Relaxed structures from a DFT study of RuCp2 adsorbed on bare cubic TaN(100), distorted

They can include metastable forms and reference structures, such as a clean host or a free molecule. Learned potentials proposed many of the starting structures, and made any amorphous part.

A slab (C10H10N48RuTa48), relaxed in r2SCAN+rVV10 with the first 32 atoms held:
117
Lattice="12.4087 0 0 0 12.4087 0 0 0 26" pbc="T T F"
N 0 0 5
N 3.102 0 5
N 6.204 0 5
N 9.306 0 5
Ta 1.551 1.551 5
Ta 4.653 1.551 5
Ta 7.755 1.551 5
Ta 10.858 1.551 5
N 0 3.102 5
N 3.102 3.102 5
N 6.204 3.102 5
N 9.306 3.102 5
Ta 1.551 4.653 5
Ta 4.653 4.653 5
Ta 7.755 4.653 5
Ta 10.858 4.653 5
N 0 6.204 5
N 3.102 6.204 5
N 6.204 6.204 5
N 9.306 6.204 5
Ta 1.551 7.755 5
Ta 4.653 7.755 5
Ta 7.755 7.755 5
Ta 10.858 7.755 5
N 0 9.306 5
N 3.102 9.306 5
N 6.204 9.306 5
N 9.306 9.306 5
Ta 1.551 10.858 5
Ta 4.653 10.858 5
Ta 7.755 10.858 5
Ta 10.858 10.858 5
N 4.608 1.362 7.107
N 10.845 1.378 7.142
N 1.602 1.738 7.101
N 7.767 1.72 7.145
Ta 9.448 3.103 7.115
N 1.592 4.458 7.101
N 7.764 4.481 7.147
N 4.61 4.842 7.098
N 10.852 4.82 7.145
Ta 2.881 6.198 7.15
Ta 9.166 6.199 7.117
N 4.604 7.567 7.096
N 10.846 7.588 7.148
N 1.601 7.941 7.103
N 7.77 7.925 7.142
Ta 9.447 9.313 7.113
N 1.598 10.669 7.103
N 7.759 10.685 7.146
N 4.611 11.046 7.102
N 10.854 11.03 7.147
Ta 9.166 12.403 7.117
Ta 0.15 0.001 7.192
Ta 6.293 -0.001 7.234
Ta 3.322 3.102 7.16
Ta 6.056 3.102 7.197
Ta 12.325 3.102 7.234
Ta 0.148 6.201 7.209
Ta 6.293 6.202 7.229
Ta 3.32 9.309 7.161
Ta 6.056 9.303 7.195
Ta 12.323 9.306 7.232
Ta 2.887 12.406 7.16
Ta 7.631 1.433 9.243
Ta 4.777 1.464 9.224
Ta 1.423 1.633 9.222
Ta 10.984 1.667 9.244
Ta 10.983 4.527 9.249
Ta 1.439 4.591 9.243
Ta 4.773 4.736 9.227
Ta 7.624 4.771 9.249
Ta 7.628 7.636 9.243
Ta 4.778 7.676 9.217
Ta 1.427 7.843 9.223
Ta 10.989 10.742 9.246
Ta 1.432 10.775 9.226
Ta 4.774 10.931 9.222
Ta 7.633 10.971 9.244
N 3.14 3.091 9.335
N 9.315 3.1 9.35
N 3.071 6.21 9.308
N 9.292 6.203 9.347
Ta 10.986 7.882 9.25
N 9.316 9.309 9.349
N 3.139 9.302 9.369
N 3.067 12.407 9.36
N 9.3 12.407 9.352
N 12.379 -0.001 9.544
N 12.357 6.213 9.53
N 6.239 9.306 9.549
N 6.237 3.098 9.551
N 0.016 3.095 9.936
N 6.189 6.21 9.934
N 0.023 9.309 9.945
N 6.182 12.403 9.92
H 2.175 3.347 11.975
C 2.433 4.388 12.098
H 4.68 4.344 12.213
C 3.762 4.919 12.224
H 0.431 5.412 12.178
C 1.507 5.482 12.218
C 3.654 6.332 12.431
C 2.268 6.681 12.419
H 4.484 7.012 12.553
H 1.86 7.674 12.551
Ru 2.65 5.292 14.06
H 2.082 2.799 15.469
C 2.31 3.838 15.646
H 4.546 3.853 15.75
H 0.288 4.799 15.703
C 3.616 4.396 15.796
C 1.36 4.898 15.77
C 3.473 5.801 16.011
C 2.079 6.11 15.996
H 1.645 7.089 16.131
H 4.277 6.504 16.161

A slab (C10H10N48RuTa48), relaxed in r2SCAN+rVV10 with the first 32 atoms held:
117
Lattice="12.4087 0 0 0 12.4087 0 0 0 26" pbc="T T F"
N 0 0 5
N 3.102 0 5
N 6.204 0 5
N 9.306 0 5
Ta 1.551 1.551 5
Ta 4.653 1.551 5
Ta 7.755 1.551 5
Ta 10.858 1.551 5
N 0 3.102 5
N 3.102 3.102 5
N 6.204 3.102 5
N 9.306 3.102 5
Ta 1.551 4.653 5
Ta 4.653 4.653 5
Ta 7.755 4.653 5
Ta 10.858 4.653 5
N 0 6.204 5
N 3.102 6.204 5
N 6.204 6.204 5
N 9.306 6.204 5
Ta 1.551 7.755 5
Ta 4.653 7.755 5
Ta 7.755 7.755 5
Ta 10.858 7.755 5
N 0 9.306 5
N 3.102 9.306 5
N 6.204 9.306 5
N 9.306 9.306 5
Ta 1.551 10.858 5
Ta 4.653 10.858 5
Ta 7.755 10.858 5
Ta 10.858 10.858 5
N 4.604 1.371 7.107
N 10.848 1.369 7.142
N 1.568 1.746 7.106
N 7.759 1.723 7.138
Ta 9.451 3.098 7.108
N 1.571 4.451 7.104
N 7.765 4.486 7.133
N 4.603 4.833 7.103
N 10.844 4.83 7.141
Ta 9.16 6.214 7.114
N 4.599 7.567 7.106
N 10.852 7.582 7.149
N 1.604 7.939 7.103
N 7.759 7.931 7.146
Ta 9.451 9.299 7.118
N 1.604 10.671 7.1
N 7.766 10.684 7.147
N 10.842 11.023 7.142
N 4.598 11.05 7.103
Ta 9.155 12.407 7.114
Ta 2.886 0.013 7.159
Ta 6.286 -0.001 7.228
Ta 3.305 3.101 7.16
Ta 6.052 3.101 7.192
Ta 12.295 3.099 7.247
Ta 0.144 6.205 7.204
Ta 2.887 6.189 7.157
Ta 6.285 6.208 7.226
Ta 3.322 9.308 7.159
Ta 6.057 9.31 7.19
Ta 12.325 9.304 7.228
Ta 0.14 12.402 7.207
Ta 7.631 1.437 9.247
Ta 4.776 1.463 9.227
Ta 1.45 1.573 9.215
Ta 10.963 1.663 9.24
Ta 1.454 4.636 9.213
Ta 10.969 4.552 9.228
Ta 4.773 4.743 9.223
Ta 7.622 4.774 9.235
Ta 7.622 7.639 9.246
Ta 4.771 7.665 9.227
Ta 1.43 7.828 9.225
Ta 10.983 7.869 9.247
Ta 10.983 10.74 9.243
Ta 1.43 10.789 9.222
Ta 4.765 10.94 9.224
Ta 7.617 10.971 9.246
N 3.135 3.101 9.348
N 9.302 3.105 9.296
N 9.313 9.303 9.347
N 9.293 12.397 9.328
N 3.063 6.215 9.39
N 9.293 6.202 9.354
N 3.131 9.305 9.353
N 3.062 12.401 9.389
N 6.222 3.105 9.527
N 6.228 9.304 9.544
N 12.368 6.207 9.579
N 12.364 12.407 9.58
N 0.071 3.111 9.787
N 6.184 6.203 9.95
N 0.028 9.307 9.916
N 6.172 12.398 9.946
H 9.893 0.303 12.069
H 7.362 1.253 12.098
C 9.61 1.339 12.173
C 8.265 1.848 12.153
C 10.499 2.451 12.345
C 8.331 3.27 12.336
H 11.577 2.403 12.397
C 9.706 3.641 12.446
H 7.483 3.94 12.372
H 10.084 4.645 12.58
Ru 9.195 2.296 14.08
H 7.145 0.924 15.648
H 9.621 12.266 15.633
C 9.382 0.903 15.746
C 8.07 1.468 15.756
C 10.321 1.967 15.915
C 8.198 2.88 15.928
H 11.395 1.865 15.95
C 9.589 3.188 16.026
H 7.386 3.588 15.978
H 10.014 4.171 16.161

A slab (C10H10N48RuTa48), relaxed in r2SCAN+rVV10 with the first 32 atoms held:
117
Lattice="12.4087 0 0 0 12.4087 0 0 0 26" pbc="T T F"
N 0 0 5
N 3.102 0 5
N 6.204 0 5
N 9.306 0 5
Ta 1.551 1.551 5
Ta 4.653 1.551 5
Ta 7.755 1.551 5
Ta 10.858 1.551 5
N 0 3.102 5
N 3.102 3.102 5
N 6.204 3.102 5
N 9.306 3.102 5
Ta 1.551 4.653 5
Ta 4.653 4.653 5
Ta 7.755 4.653 5
Ta 10.858 4.653 5
N 0 6.204 5
N 3.102 6.204 5
N 6.204 6.204 5
N 9.306 6.204 5
Ta 1.551 7.755 5
Ta 4.653 7.755 5
Ta 7.755 7.755 5
Ta 10.858 7.755 5
N 0 9.306 5
N 3.102 9.306 5
N 6.204 9.306 5
N 9.306 9.306 5
Ta 1.551 10.858 5
Ta 4.653 10.858 5
Ta 7.755 10.858 5
Ta 10.858 10.858 5
N 4.594 1.371 7.102
N 10.848 1.372 7.149
N 1.606 1.745 7.107
N 7.769 1.716 7.141
Ta 9.466 3.096 7.113
N 1.595 4.479 7.11
N 7.773 4.465 7.126
N 10.85 4.824 7.135
N 4.659 4.86 7.1
Ta 9.16 6.2 7.121
N 4.654 7.55 7.105
N 10.844 7.588 7.136
N 1.599 7.931 7.108
N 7.78 7.942 7.132
Ta 3.308 9.289 7.149
Ta 9.465 9.322 7.114
N 1.6 10.668 7.106
N 7.761 10.685 7.149
N 4.596 11.038 7.106
N 10.859 11.038 7.144
Ta 9.157 12.4 7.12
Ta 0.143 0.004 7.193
Ta 2.881 0.002 7.156
Ta 3.307 3.124 7.156
Ta 6.066 3.1 7.218
Ta 12.327 3.099 7.227
Ta 0.149 6.207 7.19
Ta 2.912 6.204 7.156
Ta 6.067 9.308 7.215
Ta 12.327 9.308 7.228
Ta 6.284 12.406 7.228
Ta 6.354 6.201 7.262
Ta 7.634 1.429 9.243
Ta 4.771 1.476 9.223
Ta 1.448 1.637 9.227
Ta 10.997 1.66 9.248
Ta 10.998 4.532 9.237
Ta 1.434 4.575 9.223
Ta 4.713 4.613 9.197
Ta 7.653 7.667 9.22
Ta 1.431 7.832 9.222
Ta 4.719 7.807 9.203
Ta 10.991 7.877 9.239
Ta 1.445 10.772 9.226
Ta 10.99 10.75 9.243
Ta 4.773 10.925 9.227
Ta 7.634 10.964 9.248
N 9.328 3.097 9.345
Ta 7.652 4.768 9.251
N 3.064 6.205 9.344
N 9.324 6.211 9.312
N 3.138 3.083 9.423
N 3.134 9.326 9.417
N 9.321 9.31 9.357
N 3.075 12.407 9.355
N 9.305 12.406 9.351
N 12.391 0 9.548
N 12.385 6.205 9.538
N 6.247 3.086 9.562
N 6.081 6.221 9.608
N 6.245 9.314 9.606
N 6.179 -0.001 9.916
N 0.024 3.099 9.934
N 0.022 9.31 9.928
H 8.58 4.02 11.774
C 7.905 4.834 12.011
H 9.252 6.634 11.993
C 8.276 6.218 12.188
H 5.954 3.787 12.38
C 6.523 4.704 12.402
C 7.118 6.93 12.633
C 6.044 5.995 12.768
H 7.065 7.99 12.831
H 5.037 6.232 13.074
Ru 7.667 5.415 14.107
H 9.562 3.426 15.096
C 8.906 4.212 15.437
H 10.223 6.022 15.386
C 9.256 5.588 15.588
H 6.976 3.137 15.801
C 7.535 4.059 15.807
C 8.099 6.288 16.049
C 7.036 5.343 16.185
H 8.039 7.345 16.259
H 6.033 5.563 16.517

A slab (C10H10N48RuTa48), relaxed in r2SCAN+rVV10 with the first 32 atoms held:
117
Lattice="12.4087 0 0 0 12.4087 0 0 0 26" pbc="T T F"
N 0 0 5
N 3.102 0 5
N 6.204 0 5
N 9.306 0 5
Ta 1.551 1.551 5
Ta 4.653 1.551 5
Ta 7.755 1.551 5
Ta 10.858 1.551 5
N 0 3.102 5
N 3.102 3.102 5
N 6.204 3.102 5
N 9.306 3.102 5
Ta 1.551 4.653 5
Ta 4.653 4.653 5
Ta 7.755 4.653 5
Ta 10.858 4.653 5
N 0 6.204 5
N 3.102 6.204 5
N 6.204 6.204 5
N 9.306 6.204 5
Ta 1.551 7.755 5
Ta 4.653 7.755 5
Ta 7.755 7.755 5
Ta 10.858 7.755 5
N 0 9.306 5
N 3.102 9.306 5
N 6.204 9.306 5
N 9.306 9.306 5
Ta 1.551 10.858 5
Ta 4.653 10.858 5
Ta 7.755 10.858 5
Ta 10.858 10.858 5
N 4.638 1.364 7.141
N 10.844 1.358 7.141
N 1.596 1.731 7.104
N 7.808 1.724 7.107
Ta 3.297 3.106 7.118
Ta 9.501 3.101 7.127
N 1.597 4.475 7.104
N 7.809 4.482 7.101
N 4.649 4.839 7.144
N 10.846 4.843 7.126
Ta 9.129 6.214 7.145
N 4.648 7.567 7.135
N 10.854 7.568 7.132
N 1.604 7.926 7.106
N 7.792 7.942 7.102
Ta 3.295 9.303 7.128
Ta 9.504 9.302 7.119
N 1.607 10.684 7.104
N 7.802 10.675 7.107
N 4.633 11.05 7.132
Ta 2.918 0.004 7.161
Ta 6.34 0 7.208
Ta 6.131 3.103 7.213
Ta 12.327 3.1 7.214
Ta 0.143 6.205 7.211
Ta 2.929 6.2 7.16
Ta 6.349 6.206 7.231
Ta 6.12 9.306 7.223
Ta 12.337 9.307 7.209
N 10.842 11.043 7.15
Ta 0.135 12.405 7.207
Ta 9.127 12.405 7.16
Ta 1.455 1.597 9.216
Ta 7.653 1.615 9.224
Ta 10.991 1.647 9.241
Ta 4.797 1.65 9.245
Ta 1.454 4.608 9.216
Ta 7.656 4.597 9.223
Ta 10.989 4.554 9.23
Ta 1.447 7.82 9.223
Ta 7.674 7.762 9.232
Ta 4.773 7.858 9.238
Ta 10.999 7.859 9.237
Ta 1.451 10.792 9.221
Ta 4.78 10.765 9.235
Ta 7.657 10.826 9.216
N 3.09 0 9.321
N 9.292 0.003 9.322
Ta 4.793 4.538 9.251
N 3.085 6.205 9.32
N 9.309 6.202 9.278
Ta 11.011 10.755 9.251
N 3.132 3.097 9.398
N 9.335 3.102 9.408
N 3.129 9.31 9.414
N 9.339 9.316 9.37
N 6.179 0.003 9.584
N 12.385 0 9.58
N 6.15 6.195 9.556
N 12.385 6.204 9.572
N 6.248 9.309 9.839
N 0.042 3.103 9.871
N 6.239 3.101 9.933
N 0.036 9.305 9.933
H 6.838 7.561 12.015
C 7.818 7.113 12.099
H 7.364 4.912 12.195
C 8.099 5.707 12.216
C 9.062 7.822 12.229
H 9.189 8.893 12.184
C 9.509 5.554 12.399
C 10.103 6.855 12.402
H 10.034 4.616 12.51
H 11.156 7.07 12.52
Ru 8.686 6.707 14.057
H 6.375 7.724 15.526
H 6.931 5.096 15.748
C 7.353 7.293 15.679
H 8.691 9.088 15.748
C 7.647 5.902 15.796
C 8.58 8.016 15.794
C 9.056 5.762 15.982
C 9.633 7.07 15.982
H 9.59 4.832 16.103
H 10.679 7.301 16.103

A slab (C10H10N48RuTa48), relaxed in rev-vdW-DF2 with the first 32 atoms held:
117
Lattice="12.4534 0 0 0 12.4534 0 0 0 26.0936" pbc="T T F"
N 0 0 5.018
N 3.113 0 5.018
N 6.226 0 5.018
N 9.339 0 5.018
Ta 1.557 1.557 5.018
Ta 4.67 1.557 5.018
Ta 7.783 1.557 5.018
Ta 10.897 1.557 5.018
N 0 3.113 5.018
N 3.113 3.113 5.018
N 6.226 3.113 5.018
N 9.339 3.113 5.018
Ta 1.557 4.67 5.018
Ta 4.67 4.67 5.018
Ta 7.783 4.67 5.018
Ta 10.897 4.67 5.018
N 0 6.226 5.018
N 3.113 6.226 5.018
N 6.226 6.226 5.018
N 9.339 6.226 5.018
Ta 1.557 7.783 5.018
Ta 4.67 7.783 5.018
Ta 7.783 7.783 5.018
Ta 10.897 7.783 5.018
N 0 9.339 5.018
N 3.113 9.339 5.018
N 6.226 9.339 5.018
N 9.339 9.339 5.018
Ta 1.557 10.897 5.018
Ta 4.67 10.897 5.018
Ta 7.783 10.897 5.018
Ta 10.897 10.897 5.018
N 1.583 1.738 7.148
N 1.576 4.481 7.139
N 4.643 4.852 7.139
N 4.639 7.602 7.142
N 1.589 7.964 7.146
N 1.588 10.717 7.148
N 4.645 11.078 7.147
Ta 0.131 0 7.236
Ta 2.927 0.001 7.18
Ta 9.201 0 7.163
N 4.643 1.378 7.152
N 10.886 1.389 7.161
N 7.791 1.724 7.166
Ta 3.302 3.114 7.181
Ta 6.095 3.114 7.235
Ta 9.478 3.114 7.161
N 7.792 4.505 7.168
N 10.893 4.833 7.168
Ta 0.135 6.224 7.248
Ta 2.921 6.221 7.174
Ta 9.205 6.224 7.162
N 10.89 7.62 7.169
N 7.796 7.948 7.165
Ta 3.304 9.343 7.181
Ta 6.097 9.34 7.234
Ta 9.478 9.343 7.158
N 7.789 10.732 7.166
N 10.889 11.064 7.168
Ta 6.324 0.002 7.261
Ta 12.352 3.112 7.268
Ta 6.327 6.227 7.256
Ta 12.357 9.342 7.257
Ta 4.768 1.516 9.269
Ta 7.688 1.471 9.278
Ta 1.467 1.573 9.265
Ta 10.989 1.638 9.276
Ta 10.986 4.577 9.281
Ta 1.478 4.668 9.28
Ta 4.764 4.702 9.258
Ta 7.681 4.756 9.281
Ta 7.683 7.696 9.277
Ta 1.463 7.827 9.261
Ta 4.766 7.754 9.259
Ta 10.995 7.883 9.281
Ta 10.998 10.815 9.281
Ta 1.467 10.866 9.269
Ta 4.76 10.926 9.266
Ta 7.689 10.98 9.278
N 3.148 3.106 9.401
N 9.333 3.112 9.414
N 3.088 6.24 9.381
N 9.338 6.228 9.408
N 3.149 9.338 9.429
N 9.337 9.344 9.411
N 3.081 12.451 9.429
N 9.344 12.451 9.415
N 12.425 -0.001 9.615
N 6.252 3.11 9.613
N 12.404 6.237 9.587
N 6.256 9.341 9.611
N 0.035 3.107 9.779
N 6.194 6.229 9.818
N 0.033 9.346 9.828
N 6.198 12.448 9.809
H 1.177 3.977 12.008
C 1.89 4.792 12.139
H 3.879 3.722 12.195
C 3.321 4.652 12.291
H 0.559 6.605 12.337
C 1.558 6.178 12.376
C 3.863 5.949 12.58
C 2.779 6.888 12.627
H 4.917 6.182 12.714
H 2.866 7.956 12.815
Ru 2.486 5.364 14.172
H 0.854 3.303 15.483
H 3.546 3.112 15.732
C 1.535 4.122 15.702
C 2.958 4.021 15.832
C 1.165 5.491 15.91
H 0.155 5.891 15.882
C 3.47 5.328 16.119
C 2.361 6.237 16.168
H 4.514 5.585 16.279
H 2.418 7.303 16.371

A slab (C10H10N48RuTa48), relaxed in vdW-DF2 with the first 32 atoms held:
117
Lattice="12.7711 0 0 0 12.7711 0 0 0 26.7592" pbc="T T F"
N 0 0 5.146
N 3.193 0 5.146
N 6.385 0 5.146
N 9.578 0 5.146
Ta 1.596 1.596 5.146
Ta 4.789 1.596 5.146
Ta 7.981 1.596 5.146
Ta 11.175 1.596 5.146
N 0 3.193 5.146
N 3.193 3.193 5.146
N 6.385 3.193 5.146
N 9.578 3.193 5.146
Ta 1.596 4.789 5.146
Ta 4.789 4.789 5.146
Ta 7.981 4.789 5.146
Ta 11.175 4.789 5.146
N 0 6.385 5.146
N 3.193 6.385 5.146
N 6.385 6.385 5.146
N 9.578 6.385 5.146
Ta 1.596 7.981 5.146
Ta 4.789 7.981 5.146
Ta 7.981 7.981 5.146
Ta 11.175 7.981 5.146
N 0 9.578 5.146
N 3.193 9.578 5.146
N 6.385 9.578 5.146
N 9.578 9.578 5.146
Ta 1.596 11.175 5.146
Ta 4.789 11.175 5.146
Ta 7.981 11.175 5.146
Ta 11.175 11.175 5.146
N 4.731 1.391 7.325
N 1.661 1.803 7.326
Ta 9.657 3.311 7.331
N 1.647 4.617 7.327
N 4.737 4.957 7.325
Ta 9.499 6.265 7.33
N 4.726 7.773 7.317
N 1.656 8.189 7.323
Ta 9.649 9.713 7.333
N 1.65 11.007 7.333
N 4.741 11.344 7.331
Ta 9.507 12.638 7.335
Ta 0.186 0.031 7.405
Ta 2.954 0.013 7.38
N 11.122 1.488 7.353
N 8.035 1.692 7.355
Ta 3.436 3.177 7.38
Ta 6.206 3.162 7.409
N 7.903 4.621 7.391
N 11.254 4.952 7.388
Ta 0.177 6.415 7.415
Ta 2.947 6.398 7.371
N 11.12 7.888 7.354
N 8.035 8.088 7.353
Ta 6.202 9.547 7.407
Ta 3.435 9.567 7.379
N 7.887 11.015 7.384
N 11.268 11.338 7.384
Ta 12.719 3.207 7.504
Ta 6.441 6.368 7.501
Ta 12.721 9.597 7.508
Ta 6.436 12.756 7.514
Ta 7.844 1.438 9.545
Ta 11.321 1.752 9.542
Ta 1.454 4.699 9.541
Ta 4.934 4.891 9.54
Ta 7.833 7.822 9.543
Ta 4.939 7.853 9.536
Ta 1.447 8.106 9.537
Ta 11.317 8.149 9.547
Ta 4.944 1.466 9.55
Ta 1.444 1.736 9.552
N 3.204 3.2 9.592
N 9.614 3.192 9.601
Ta 11.322 4.645 9.578
Ta 7.83 4.928 9.578
N 3.183 6.38 9.567
N 9.536 6.382 9.598
N 3.205 9.578 9.594
N 9.609 9.585 9.602
Ta 11.323 11.042 9.575
Ta 1.451 11.067 9.557
Ta 4.936 11.273 9.553
Ta 7.842 11.308 9.575
N 3.187 12.767 9.588
N 9.552 12.769 9.604
N 12.744 0.017 9.79
N 6.424 3.173 9.794
N 12.716 6.405 9.781
N 6.422 9.562 9.794
N 0.014 3.2 10.312
N 6.367 6.378 10.306
N 0.015 9.588 10.312
N 6.37 12.76 10.295
H 0.755 5.037 12.726
C 1.658 5.621 12.813
C 1.737 7.061 12.839
H 0.904 7.743 12.769
H 3.268 4.058 12.97
C 2.993 5.102 12.963
C 3.12 7.425 13.002
H 3.508 8.431 13.045
C 3.894 6.216 13.077
H 4.967 6.157 13.173
Ru 2.466 6.265 14.818
H 0.437 4.855 16.493
H 0.377 7.557 16.513
C 1.29 5.508 16.583
C 1.259 6.943 16.593
C 2.657 5.092 16.728
C 2.606 7.415 16.745
H 3.01 4.075 16.769
C 3.471 6.271 16.83
H 2.913 8.447 16.801
H 4.54 6.295 16.96
